Relaxed structures: amorphous SiO2/HfO2 with an oxide layer of 50% Ta and 50% Tm

Each slab has the added oxide between SiO2 below and HfO2 above. Learned potentials melted, quenched and relaxed it. DFT then relaxed only its middle, for up to 12 steps.

A slab (Hf24O112Si24Ta4Tm4), relaxed in r2SCAN:
168
Lattice="10.5 0 0 0 10.5 0 0 0 29" pbc="T T F"
O 9.89 1.242 5.01
O 2.17 0.05 5.05
O 4.675 0.869 5.075
O 7.197 1.579 5.252
O 4.207 8.718 5.412
O 5.341 3.475 5.531
Si 0.76 0.581 5.703
Si 3.661 10.243 5.68
Si 5.706 1.906 5.795
O 4.379 6.017 5.789
O 2.787 3.875 5.892
Si 8.631 1.666 6.003
Si 4.265 4.461 6.244
Si 4.683 7.5 6.402
O 0.191 9.733 6.409
O 1.183 1.843 6.628
O 8.65 3.185 6.592
O 0.354 4.46 6.56
O 6.298 7.531 6.664
Si 1.56 3.396 6.839
O 8.454 5.859 6.967
O 8.646 0.603 7.245
Si 9.352 4.511 7.196
O 3.704 10.429 7.305
O 5.608 1.663 7.412
O 8.622 8.437 7.548
Si 7.62 7.162 7.551
Si 9.533 9.768 7.552
O 3.813 7.754 7.758
O 4.452 4.374 7.869
Si 4.726 0.668 8.335
O 2.054 3.38 8.385
O 9.582 4.357 8.792
Si 3.602 3.402 8.936
O 6.921 6.704 8.937
O 2.234 9.363 9.047
O 10.197 10.009 9.016
Si 3.713 8.681 9.088
O 3.963 1.836 9.172
O 4.96 9.817 9.22
Si 0.908 9.448 9.936
O 3.859 4.007 10.434
Si 9.279 4.349 10.373
O 3.782 7.841 10.427
O 0.412 7.969 10.388
Si 6.943 6.184 10.452
O 7.691 4.767 10.567
O 6.333 1.049 10.806
O 9.41 2.926 11.047
O 10.133 5.542 11.082
O 5.505 5.893 11.201
O 7.731 7.369 11.197
O 1.248 10.398 11.224
Si 0.208 6.942 11.615
Si 4.726 4.527 11.675
Si 5.477 0.209 11.858
O 3.844 0.306 11.897
Tm 7.945 1.811 11.989
O 6.012 9.172 12.154
Tm 3.678 7.418 12.393
O 8.601 10.303 12.373
Si 2.331 10.492 12.44
O 5.685 3.541 12.546
O 1.556 6.744 12.469
Ta 7.909 8.635 12.574
O 3.675 5.106 12.813
O 9.77 7.712 12.762
O 6.042 0.994 13.242
O 2.406 9.053 13.178
O 1.751 1.057 13.526
O 6.753 5.624 13.883
O 8.047 2.923 13.989
O 4.829 7.434 14.283
Tm 0.979 7.884 14.321
O 7.473 8.018 14.307
Ta 6.431 3.806 14.377
Si 3.255 4.738 14.391
O 2.682 3.247 14.466
Si 6.309 6.951 14.713
Si 5.824 0.78 14.826
Si 1.626 2.066 14.783
O 2.338 5.963 14.924
O 4.297 0.24 14.989
O 0.194 2.781 14.952
O 9.934 9.212 15.236
O 4.643 4.702 15.274
O 6.916 10.251 15.37
O 5.869 2.244 15.517
O 2.321 8.685 15.886
Hf 9.08 3.018 16.025
O 7.434 4.316 16.058
O 1.924 1.27 16.227
O 6.18 6.655 16.307
Tm 3.774 6.934 16.315
Ta 8.566 9.782 16.312
O 8.67 1.252 16.442
Ta 3.406 10.118 16.517
O 4.688 8.79 17.016
O 7.995 8.24 17.126
Hf 6.204 4.864 17.656
O 10.174 2.933 17.86
O 4.403 0.542 17.956
O 2.377 7.015 17.989
O 9.944 10.077 18.02
O 10.156 6.911 18.134
O 2.095 10.051 18.147
Hf 0.844 1.287 18.226
O 4.897 3.31 18.15
O 4.816 6.382 18.205
Hf 6.31 8.046 18.25
O 7.064 10.283 18.217
O 7.446 3.329 18.413
Hf 6.155 1.594 18.608
Hf 0.971 8.309 18.555
O 7.301 6.111 18.733
O 2.339 1.748 19.414
O 2.38 4.86 19.638
Hf 9.015 3.054 19.654
Hf 3.435 6.544 19.695
Hf 8.97 6.724 19.651
Hf 3.565 10.143 19.725
Hf 8.61 10.118 19.707
Hf 3.615 3.375 19.75
O 7.633 8.372 19.846
O 4.938 8.636 19.891
O 7.673 1.435 20.01
O 10.221 1.359 20.024
O 2.362 8.431 20.086
O 4.917 1.415 20.21
O 9.719 4.872 20.16
O 10.163 8.505 20.188
O 4.893 4.942 20.278
O 3.741 3.185 21.824
O 8.992 3.179 21.82
O 3.734 6.694 21.828
O 8.986 6.689 21.821
O 3.732 10.192 21.825
O 8.982 10.189 21.819
O 1.019 3.186 22.013
O 6.269 3.187 22.012
O 1.012 6.688 22.02
O 6.261 6.689 22.022
O 1.01 10.19 22.019
O 6.26 10.188 22.021
Hf 5.147 1.439 22.308
Hf 10.398 1.438 22.305
Hf 5.152 4.936 22.309
Hf 10.403 4.934 22.303
Hf 5.145 8.44 22.313
Hf 10.397 8.439 22.305
Hf 2.485 3.186 23.407
Hf 7.736 3.184 23.404
Hf 2.483 6.689 23.41
Hf 7.735 6.686 23.406
Hf 2.481 10.19 23.41
Hf 7.733 10.187 23.406
O 1.333 1.442 23.834
O 3.776 1.439 23.782
O 6.585 1.44 23.834
O 9.026 1.433 23.779
O 1.339 4.936 23.833
O 3.779 4.938 23.778
O 6.591 4.935 23.833
O 9.03 4.933 23.772
O 1.333 8.439 23.833
O 3.774 8.444 23.785
O 6.586 8.438 23.836
O 9.026 8.439 23.776

A slab (Hf24O112Si24Ta4Tm4), relaxed in r2SCAN:
168
Lattice="10.5 0 0 0 10.5 0 0 0 29" pbc="T T F"
O 2.688 8.373 5.049
O 8.114 7.74 5.146
O 5.634 8.903 5.088
O 8.917 5.226 5.381
O 0.233 7.231 5.37
O 9.83 2.774 5.593
O 2.514 5.866 5.718
O 7.098 3.295 5.797
Si 9.237 6.753 5.809
Si 4.132 8.754 5.75
O 1.936 1.716 5.869
Si 1.753 7.309 5.896
Si 7.04 8.724 5.893
O 4.945 4.82 6.039
O 4.581 2.198 6.058
Si 8.638 3.799 6.094
O 7.721 10.191 6.112
Si 0.407 1.832 6.42
O 3.812 10.216 6.358
O 10.269 0.332 6.465
Si 5.612 3.394 6.462
Si 3.354 1.25 6.57
Si 3.883 5.871 6.614
O 4.424 7.41 6.639
Si 8.854 0.055 7.224
O 9.16 6.843 7.432
O 6.888 8.104 7.414
O 1.863 7.658 7.516
O 8.757 3.938 7.721
O 0.353 2.418 7.959
O 3.043 1.366 8.138
O 8.46 1.379 8.074
O 5.71 3.415 8.067
O 3.432 5.638 8.169
Si 8.254 7.881 8.286
O 9.001 9.326 8.269
Si 9.342 2.672 8.552
Si 2.546 6.866 8.794
O 3.65 7.855 9.514
Si 3.231 1.322 9.748
Si 5.592 3.268 9.667
O 7.738 7.305 9.674
O 1.395 6.618 9.877
O 4.213 2.582 10.115
O 9.401 2.661 10.146
O 4.039 10.442 10.05
O 5.776 4.725 10.349
O 6.793 2.404 10.363
Si 4.199 8.939 10.568
O 1.921 1.378 10.664
O 5.821 8.821 10.817
O 1.035 4.31 10.95
Si 7.108 7.847 11.042
Si 0.655 5.835 11.109
Si 8.169 2.264 11.203
O 9.633 6.25 11.365
Tm 0.614 2.522 11.746
O 8.48 0.843 11.845
Si 5.686 5.258 11.861
O 8.213 8.6 11.909
O 6.504 6.645 11.976
O 3.401 8.715 11.983
O 4.121 5.416 12.218
O 8.724 3.405 12.304
O 1.279 6.334 12.626
O 6.46 4.377 13.031
Tm 9.591 7.373 13.199
Tm 7.37 10.106 13.234
O 2.135 3.347 13.259
O 5.965 1.243 13.523
Hf 2.714 5.395 13.545
Si 8.027 4.185 13.566
Si 3.565 8.917 13.582
O 3.245 0.004 13.944
O 0.719 1.213 13.873
O 5.172 8.686 13.884
O 8.893 5.428 14.124
O 0.345 9.075 14.051
Ta 2.589 1.755 14.297
O 7.666 8.02 14.308
O 2.747 7.828 14.477
O 8.786 0.244 14.616
Si 10.345 10.487 14.65
O 4.186 2.952 14.813
O 7.79 3.12 14.778
O 4.668 5.85 14.801
Ta 6.102 7.304 14.926
Ta 6.066 2.338 14.963
O 2.232 4.884 15.517
O 9.967 7.176 15.489
O 7.288 5.878 15.922
Si 8.97 5.976 15.947
O 2.214 1.723 16.044
Tm 1.252 8.206 16.087
O 6.203 1.131 16.333
Ta 4.086 4.647 16.282
O 0.37 10.311 16.268
O 9.758 4.638 16.448
O 5.824 3.922 16.485
O 5.873 8.169 16.512
Hf 1.079 4.587 17.289
O 3.777 6.061 17.461
O 3.272 3.433 17.596
Hf 1.401 0.84 17.695
O 0.93 6.537 17.679
O 8.628 6.498 17.707
O 2.639 9.704 17.653
O 0.578 2.711 17.826
O 8.289 2.735 17.823
Hf 7.245 4.542 17.973
O 7.761 9.824 18.049
Hf 6.888 1.25 18.239
Hf 6.929 7.907 18.224
O 6.115 6.034 18.766
O 5.969 3.162 18.893
O 5.129 0.789 19.035
O 0.123 8.45 19.133
O 0.02 0.819 19.175
O 5.281 8.395 19.183
Hf 4.084 2.771 19.344
Hf 9.658 2.867 19.323
O 0.295 4.664 19.28
Hf 9.982 6.565 19.264
Hf 3.776 9.768 19.296
Hf 4.182 6.471 19.386
Hf 9.269 9.804 19.451
O 2.73 1.145 19.676
O 8.29 4.528 19.756
O 8.123 1.163 19.911
O 3.331 4.636 19.883
O 2.906 7.979 19.893
O 8.192 7.963 19.878
O 4.146 2.843 21.494
O 9.397 2.835 21.497
O 4.152 6.335 21.494
O 9.401 6.337 21.494
O 4.151 9.833 21.497
O 9.4 9.835 21.496
O 1.621 2.836 21.692
O 6.871 2.836 21.691
O 1.627 6.338 21.686
O 6.876 6.337 21.694
O 1.624 9.836 21.692
O 6.874 9.835 21.688
Hf 2.737 1.087 21.981
Hf 7.988 1.086 21.98
Hf 2.74 4.587 21.978
Hf 7.988 4.586 21.98
Hf 2.743 8.087 21.98
Hf 7.992 8.086 21.981
Hf 0.151 2.835 23.08
Hf 5.4 2.836 23.078
Hf 0.158 6.336 23.076
Hf 5.405 6.336 23.08
Hf 0.155 9.834 23.08
Hf 5.408 9.834 23.078
O 4.111 1.092 23.449
O 1.301 1.085 23.507
O 6.551 1.085 23.503
O 9.36 1.087 23.453
O 1.301 4.587 23.502
O 4.108 4.589 23.455
O 6.55 4.585 23.505
O 9.361 4.589 23.451
O 1.307 8.085 23.503
O 4.116 8.085 23.454
O 6.557 8.088 23.506
O 9.367 8.088 23.454

A slab (Hf24O112Si24Ta4Tm4), relaxed in r2SCAN:
168
Lattice="10.5 0 0 0 10.5 0 0 0 29" pbc="T T F"
O 8.064 9.692 5.006
O 6.904 7.275 5.247
O 8.141 2.042 5.447
O 1.685 6.778 5.517
O 9.667 7.594 5.522
O 1.143 9.414 5.511
O 4.306 6.373 5.644
Si 8.178 8.204 5.711
O 1.596 1.596 5.825
O 2.412 4.269 5.885
Si 8.206 0.493 6.001
Si 0.683 7.931 6.045
O 10.346 3.455 6.2
Si 2.838 5.842 6.171
Si 5.647 7.048 6.3
Si 0.858 0.258 6.393
O 9.749 0.4 6.515
Si 1.409 3.101 6.458
Si 8.802 3.103 6.524
O 8.108 4.556 6.699
O 5.395 8.51 7.029
O 6.993 0.261 7.096
O 7.948 8.412 7.332
O 6.148 6.028 7.448
O 0.767 7.976 7.675
O 2.857 6.079 7.765
Si 6.639 9.309 7.764
O 8.52 2.298 7.92
O 1.36 10.481 7.916
O 1.627 2.932 8.045
Si 7.375 5.182 8.016
Si 0.899 9.18 8.766
O 8.37 6.075 8.877
O 6.852 3.969 8.95
Si 3.143 5.898 9.307
Si 7.915 2.783 9.391
O 6.641 9.504 9.371
O 10.002 9.555 9.496
Si 2.096 3.159 9.578
O 3.363 4.24 9.616
O 4.566 6.385 9.824
O 1.949 8.898 9.969
O 9.13 3.449 10.186
O 1.919 6.466 10.155
O 2.396 1.764 10.295
O 1.03 3.984 10.435
Si 8.192 6.273 10.466
O 7.234 1.896 10.579
O 8.046 7.798 10.819
Si 7.266 9.198 10.851
O 9.659 5.844 11.044
Si 10.134 4.257 11.131
Hf 5.101 4.916 11.08
O 6.977 5.473 11.119
Si 10.072 9.72 11.113
Si 1.793 7.727 11.206
O 5.126 2.978 11.524
O 8.517 10.07 11.49
O 0.483 0.444 11.653
O 0.255 8.313 11.686
Si 1.979 1.207 11.789
O 6.04 9.096 11.87
Si 6.487 2.317 12.028
O 3.218 8.051 12.077
O 3.177 0.229 12.245
O 4.167 5.564 12.635
O 1.652 6.535 12.611
O 10.045 4.091 12.709
O 1.671 2.323 12.851
Hf 4.47 9.487 12.925
O 6.335 1.039 13.012
O 7.265 3.446 12.982
Tm 10.082 6.522 13.211
Si 3.185 6.677 13.281
O 7.962 6.054 13.69
Tm 10.363 2.315 13.899
Si 7.428 4.573 14.157
O 4.266 7.686 14.204
O 9.951 8.353 14.246
O 8.66 1.037 14.686
O 5.044 10.211 14.727
O 2.64 6.16 14.852
O 0.647 0.394 15.043
Ta 6.779 0.769 14.961
O 6.117 5.071 15.024
O 8.561 4.004 15.234
O 0.021 5.674 15.16
O 7.62 9.352 15.158
Tm 6.945 7.289 15.317
Ta 9.593 9.744 15.33
O 6.176 2.436 15.525
O 0.912 2.968 15.542
O 3.365 3.905 15.788
Hf 1.59 4.743 16.161
Si 9.297 5.178 16.17
Ta 3.62 7.198 16.218
Hf 5.086 3.894 16.435
O 2.914 8.874 16.383
O 3.485 1.121 16.471
O 5.32 8.154 16.529
Hf 1.476 1.35 16.64
O 8.262 6.316 16.58
Ta 4.527 10.111 16.714
O 6.306 0.29 16.903
O 9.989 9.189 17.017
O 10.287 4.602 17.327
O 4.756 5.898 17.372
O 2.127 6.372 17.411
O 10.177 1.401 17.586
O 1.818 3.052 18.081
O 1.71 10.389 18.21
O 4.773 3.179 18.318
O 8.401 3.333 18.596
O 4.519 9.928 18.611
Hf 10.185 10.171 18.843
Hf 10.248 3.09 18.905
O 8.269 9.908 18.947
Hf 4.778 6.466 19.382
Tm 6.645 3.116 19.503
Hf 1.569 6.526 19.475
O 3.207 7.815 19.547
Hf 6.468 9.958 19.497
Hf 3.148 3.12 19.571
O 3.169 5.218 19.735
Hf 2.772 9.883 19.745
O 0.631 8.437 19.866
O 0.098 1.345 20.04
O 0.474 4.83 19.952
O 5.832 8.128 20.007
O 5.961 1.242 20.079
O 3.229 1.273 20.108
O 5.806 4.949 20.066
O 1.807 3.057 21.644
O 7.062 6.547 21.648
O 1.811 6.553 21.643
O 1.807 10.051 21.643
O 7.063 3.054 21.652
O 7.056 10.057 21.65
O 4.532 3.053 21.837
O 9.783 3.058 21.848
O 4.535 6.553 21.845
O 9.784 6.557 21.84
O 4.531 10.056 21.846
O 9.777 10.054 21.835
Hf 0.393 1.304 22.124
Hf 5.647 1.306 22.135
Hf 0.398 4.808 22.129
Hf 5.649 4.803 22.131
Hf 0.397 8.307 22.125
Hf 5.645 8.305 22.132
Hf 3.059 3.053 23.228
Hf 8.311 3.055 23.238
Hf 3.059 6.553 23.231
Hf 8.312 6.554 23.233
Hf 3.056 10.053 23.23
Hf 8.31 10.053 23.232
O 1.76 1.304 23.596
O 7.013 1.308 23.611
O 1.761 4.809 23.606
O 7.014 4.803 23.61
O 1.764 8.306 23.6
O 7.016 8.303 23.602
O 4.202 1.308 23.656
O 9.455 1.299 23.652
O 4.204 4.799 23.651
O 9.457 4.809 23.657
O 4.205 8.303 23.656
O 9.458 8.306 23.653

A slab (Hf24O112Si24Ta4Tm4), relaxed in r2SCAN:
168
Lattice="10.5 0 0 0 10.5 0 0 0 30" pbc="T T F"
O 3.106 8.949 5.449
O 0.48 10.253 5.478
O 5.95 8.423 5.6
O 4.925 0.256 5.93
O 8.492 9.428 6.037
Si 4.584 9.181 6.127
O 8.967 1.576 6.178
Si 1.683 9.349 6.172
O 7.892 6.78 6.275
Si 9.61 0.079 6.356
Si 7.364 8.308 6.444
O 0.907 7.991 6.566
O 6.48 2.259 6.693
O 8.209 4.13 6.869
O 10.202 5.732 6.988
Si 5.309 1.259 7.134
Si 8.014 2.541 7.101
Si 8.597 5.654 7.219
O 3.987 2.076 7.502
O 2.145 10.183 7.484
Si 0.682 6.831 7.644
O 4.511 8.769 7.721
O 10.131 0.107 7.914
O 2.105 6.207 8.016
O 7.072 8.589 8.028
O 5.833 0.377 8.397
Si 1.116 0.447 8.477
O 1.533 2.036 8.462
O 8.243 2.182 8.672
Si 3.064 2.583 8.7
Si 5.747 9.278 8.666
O 3.358 4.165 8.768
O 8.265 6.064 8.769
O 0.012 7.313 9.049
Si 2.675 5.5 9.335
O 9.67 3.886 9.888
Si 9.141 6.899 9.864
O 3.611 1.697 9.976
O 1.508 10.452 9.963
O 3.804 6.336 10.118
Si 8.663 2.633 10.173
O 5.705 9.024 10.237
O 1.502 5.098 10.382
O 8.152 7.995 10.52
Si 2.558 0.842 10.856
O 9.636 1.608 11.013
Si 0.045 4.732 10.963
O 7.419 2.927 11.204
O 9.678 6.078 11.167
Si 6.727 8.246 11.232
O 1.732 2.014 11.559
Si 4.276 6.614 11.636
O 5.871 6.933 11.654
O 3.219 10.339 11.923
Si 0.233 2.153 12.098
O 3.37 7.802 12.21
O 0.146 3.799 12.295
O 0.911 9.019 12.555
Si 2.493 9.057 12.625
O 7.009 9.111 12.564
O 4.029 5.385 12.653
Si 7.155 3.062 12.836
O 6.402 4.478 13.162
O 6.087 1.894 13.404
O 0.213 1.392 13.506
O 8.494 3.037 13.666
Si 4.996 4.879 13.847
O 2.651 9.271 14.288
Tm 0.233 9.894 14.347
Ta 7.255 9.1 14.446
O 4.358 3.539 14.507
Si 5.047 2.085 14.646
O 8.651 10.372 14.576
O 3.79 1.002 14.724
O 8.204 7.589 14.736
O 5.305 9.232 14.816
O 5.121 5.997 15.042
Tm 10.027 2.836 15.058
Si 3.892 9.895 15.158
O 1.684 3.37 15.573
O 0.256 0.955 15.987
O 5.684 1.869 16.102
O 0.574 6.197 16.072
O 8.421 2.08 16.323
O 7.33 9.568 16.437
O 10.092 9.114 16.624
Tm 2.2 1.392 16.679
Tm 9.105 7.164 16.724
O 3.356 9.915 16.68
Ta 8.869 0.286 16.769
O 6.559 4.491 16.818
Ta 1.524 4.809 16.78
Ta 5.424 5.964 16.961
O 3.462 5.086 17.097
O 10.314 3.878 17.21
O 6.906 7.144 17.153
Hf 6.82 2.642 17.538
O 4.769 7.774 18.102
O 7.452 0.644 18.256
O 2.258 2.678 18.327
Hf 6.582 9.001 18.279
O 9.815 0.649 18.415
O 1.801 0.104 18.634
O 8.967 5.948 18.601
O 1.61 7.963 18.571
O 8.664 8.565 18.692
O 1.491 5.111 18.83
Hf 3.334 9.161 18.813
O 5.247 2.647 18.869
O 5.192 5.318 18.851
O 5.069 10.251 18.855
Hf 0.098 9.286 18.963
Hf 3.6 4.021 19.146
Hf 9.909 4.212 19.139
O 8.197 3.048 19.163
Hf 8.735 1.309 20.086
O 6.68 8.066 20.109
Hf 1.704 1.51 20.195
Hf 1.595 6.684 20.238
Hf 5.028 1.207 20.278
O 0.006 2.607 20.258
Hf 5.182 6.703 20.297
Hf 8.52 6.973 20.277
O 3.406 7.848 20.375
O 10.426 7.91 20.469
O 3.39 2.607 20.602
O 3.333 0.059 20.671
O 10.441 0.07 20.686
O 3.372 5.35 20.7
O 6.924 0.537 20.758
O 10.328 5.421 20.764
O 6.965 5.638 20.795
O 1.647 1.356 22.371
O 5.149 1.356 22.374
O 8.649 1.357 22.374
O 1.65 6.608 22.38
O 5.149 6.604 22.377
O 8.652 6.608 22.377
O 1.652 4.08 22.569
O 5.151 4.077 22.571
O 8.652 4.081 22.574
O 1.652 9.329 22.572
O 5.152 9.327 22.569
O 8.65 9.329 22.571
Hf 3.402 5.194 22.859
Hf 6.902 5.192 22.859
Hf 10.401 5.196 22.861
Hf 3.403 10.441 22.854
Hf 6.902 10.443 22.857
Hf 10.4 10.444 22.855
Hf 1.651 2.605 23.956
Hf 5.15 2.605 23.96
Hf 8.651 2.605 23.96
Hf 1.65 7.858 23.964
Hf 5.151 7.856 23.961
Hf 8.65 7.857 23.961
O 3.401 1.31 24.325
O 6.902 1.309 24.331
O 10.401 1.31 24.327
O 3.402 6.56 24.333
O 6.901 6.561 24.33
O 10.4 6.562 24.335
O 3.401 3.751 24.384
O 6.9 3.751 24.386
O 10.404 3.751 24.384
O 3.402 9.002 24.385
O 6.899 9.002 24.385
O 10.4 9.004 24.384

A slab (Hf24O112Si24Ta4Tm4), relaxed in r2SCAN:
168
Lattice="10.5 0 0 0 10.5 0 0 0 30" pbc="T T F"
O 5.563 3.87 5.486
O 8.309 4.967 5.5
O 2.836 3.386 5.72
O 0.028 6.51 5.76
O 0.514 9.245 5.875
O 0.252 3.848 5.984
O 1.137 1.319 6.178
Si 7.028 4.199 6.188
Si 9.777 5.136 6.222
O 6.629 0.207 6.38
O 9.182 0.542 6.399
O 7.637 2.713 6.396
Si 4.324 3.213 6.362
O 4.456 1.588 6.491
Si 1.472 2.885 6.457
O 4.326 9.26 6.54
Si 0.607 7.782 6.59
Si 0.201 0.11 6.711
Si 5.103 0.162 6.932
Si 7.81 1.194 6.896
O 2.194 7.564 6.908
O 6.644 5.121 7.483
Si 3.623 8.075 7.479
O 4.559 6.758 7.692
O 4.365 4.037 7.785
O 9.522 5.233 7.809
O 10.154 7.907 7.913
O 1.792 2.909 8.048
Si 5.218 5.362 8.251
O 0.399 10.289 8.332
O 5.194 0.178 8.54
O 7.838 1.337 8.498
O 3.38 8.829 8.904
Si 10.381 8.952 9.145
Si 9.417 4.862 9.338
O 9.075 3.303 9.356
Si 3.985 10.226 9.519
O 2.927 0.964 9.633
Si 2.212 2.448 9.559
O 5.463 5.382 9.818
Si 8.044 2.181 9.852
O 8.161 5.694 9.992
O 8.996 9.259 9.989
O 0.258 5.25 10.079
O 0.871 8.341 10.247
O 6.415 7.675 10.34
O 3.212 3.471 10.427
O 0.87 2.518 10.451
Si 6.739 6.093 10.506
O 6.807 2.821 10.645
O 4.739 9.83 10.919
O 8.799 1.37 11.111
Si 5.842 8.763 11.411
Tm 0.511 6.739 11.502
Si 8.751 8.986 11.58
Si 0.351 3.259 11.809
Si 3.05 4.045 11.925
O 7.203 9.443 11.973
O 9.426 3.926 12.094
O 6.49 5.604 12.101
O 9.116 7.506 12.052
O 3.831 5.446 12.207
O 1.489 4.384 12.257
Si 9.518 1.062 12.537
O 5.048 7.808 12.501
O 9.759 9.953 12.538
Tm 7.487 3.285 12.587
O 0.388 1.903 12.787
Si 5.115 6.228 12.762
O 3.452 2.991 13.084
O 1.056 7.468 13.489
O 8.514 1.608 13.702
O 5.716 2.734 14.172
O 5.266 6.03 14.388
Si 4.083 2.683 14.524
O 7.778 4.277 14.633
Ta 0.047 8.405 14.645
O 8.653 8.877 14.674
O 5.98 8.989 14.878
O 3.205 1.479 15.189
O 1.179 9.736 15.364
Si 7.433 9.456 15.547
Ta 6.186 4.143 15.607
O 4.221 3.787 15.743
Tm 8.862 2.07 15.82
Ta 5.648 7.356 15.806
O 10.369 7.228 16.031
O 7.639 0.373 16.166
Ta 2.175 0.481 16.45
O 6.704 5.861 16.48
O 10.063 3.874 16.591
Tm 8.982 5.676 16.645
O 0.363 1.406 16.657
O 7.025 3.026 16.784
O 7.21 8.277 16.762
O 3.562 9.873 16.927
O 4.309 7.341 16.992
O 2.358 1.759 18.08
Hf 0.389 2.868 18.116
O 8.892 2.063 18.434
O 1.622 9.789 18.407
O 8.481 4.657 18.481
O 9.053 7.129 18.456
O 1.789 7.222 18.51
Hf 3.453 8.525 18.515
O 5.376 1.849 18.575
O 1.96 4.249 18.566
O 5.362 4.409 18.575
O 9.009 9.707 18.619
O 5.481 9.311 18.734
Hf 7.355 8.517 18.841
Hf 3.748 3.107 18.911
Hf 7.129 3.09 18.886
Hf 0.146 8.357 18.963
O 3.854 6.899 19.828
O 0.326 1.714 19.942
Hf 5.423 0.435 20.026
Hf 9.004 0.666 20.02
Hf 1.854 5.726 19.982
O 6.997 6.902 19.957
Hf 1.942 0.54 20.06
Hf 5.383 5.696 20.123
Hf 8.94 5.725 20.079
O 7.187 1.619 20.297
O 3.622 1.699 20.364
O 0.1 4.481 20.43
O 0.16 6.972 20.411
O 3.543 9.631 20.367
O 3.634 4.411 20.544
O 7.244 9.672 20.527
O 7.152 4.372 20.581
O 0.204 9.696 20.553
O 1.897 0.312 22.168
O 5.402 0.309 22.167
O 8.9 0.313 22.168
O 1.906 5.562 22.181
O 5.405 5.561 22.181
O 8.908 5.566 22.187
O 1.901 3.035 22.372
O 5.404 3.034 22.37
O 8.903 3.039 22.376
O 1.905 8.282 22.365
O 5.404 8.28 22.366
O 8.905 8.285 22.373
Hf 0.155 9.4 22.649
Hf 3.654 9.399 22.648
Hf 0.154 4.153 22.669
Hf 3.653 4.15 22.661
Hf 7.153 4.153 22.666
Hf 7.153 9.398 22.651
Hf 1.9 1.56 23.756
Hf 5.402 1.56 23.755
Hf 8.9 1.56 23.757
Hf 1.907 6.816 23.763
Hf 5.404 6.814 23.764
Hf 8.906 6.817 23.77
O 0.149 0.266 24.125
O 3.652 0.267 24.119
O 7.15 0.266 24.124
O 0.162 5.52 24.144
O 3.657 5.519 24.136
O 7.154 5.519 24.142
O 0.151 2.707 24.19
O 3.651 2.708 24.185
O 7.15 2.708 24.189
O 0.158 7.963 24.183
O 3.655 7.964 24.184
O 7.153 7.962 24.185
